Relaxed crystal structures

MgHfCl6 (P-31c), relaxed in r2SCAN+rVV10:
{"group": "P-31c", "cell": {"a": 6.299, "c": 11.703}, "sites": [["Mg", "2a", 0, 0, 0.25], ["Hf", "2c", "1/3", "2/3", 0.25], ["Cl", "12i", 0.0238, 0.3383, 0.1298]]}

MgCl6 (P-1), relaxed in r2SCAN+rVV10:
{"group": "P-1", "cell": {"a": 3.609, "b": 6.511, "c": 7.23, "alpha": 92.08, "beta": 94.99, "gamma": 88.62}, "sites": [["Mg", "1a", 0, 0, 0], ["Cl", "2i", 0.2114, 0.7431, 0.4567], ["Cl", "2i", 0.0149, 0.3321, 0.8047], ["Cl", "2i", 0.4803, 0.8349, 0.8196]]}

MgCl6 (C2/m), relaxed in r2SCAN+rVV10:
{"group": "C2/m", "cell": {"a": 6.359, "b": 3.684, "c": 14.696, "beta": 92.53}, "sites": [["Mg", "2a", 0, 0, 0], ["Cl", "4i", 0.3428, 0, 0.0916], ["Cl", "4i", 0.5778, 0, 0.287], ["Cl", "4i", 0.712, 0, 0.4124]]}

Cs4Mg3Cl10 (I4/mmm), relaxed in r2SCAN+rVV10:
{"group": "I4/mmm", "cell": {"a": 5.047, "c": 36.934}, "sites": [["Cs", "4e", 0, 0, 0.2982], ["Cs", "4e", 0, 0, 0.4323], ["Mg", "2a", 0, 0, 0], ["Mg", "4e", 0, 0, 0.1373], ["Cl", "4c", 0, 0.5, 0], ["Cl", "4e", 0, 0, 0.0683], ["Cl", "4e", 0, 0, 0.2044], ["Cl", "8g", 0, 0.5, 0.1359]]}

Cs4Mg3Cl10 (Cmce), relaxed in r2SCAN+rVV10:
{"group": "Cmce", "cell": {"a": 7.232, "b": 16.881, "c": 16.26}, "sites": [["Cs", "8f", 0, 0.239, 0.1163], ["Cs", "8f", 0, 0.5308, 0.139], ["Mg", "4a", 0, 0, 0], ["Mg", "8f", 0, 0.8726, 0.1461], ["Cl", "8e", 0.25, 0.3789, 0.25], ["Cl", "8f", 0, 0.0293, 0.1489], ["Cl", "16g", 0.2687, 0.3944, 0.0307], ["Cl", "8f", 0, 0.7313, 0.1404]]}

Rb3Mg2Cl7 (I4/mmm), relaxed in r2SCAN+rVV10:
{"group": "I4/mmm", "cell": {"a": 4.964, "c": 25.958}, "sites": [["Rb", "2a", 0, 0, 0], ["Rb", "4e", 0, 0, 0.1826], ["Mg", "4e", 0, 0, 0.4026], ["Cl", "2b", 0, 0, 0.5], ["Cl", "4e", 0, 0, 0.3074], ["Cl", "8g", 0, 0.5, 0.0945]]}
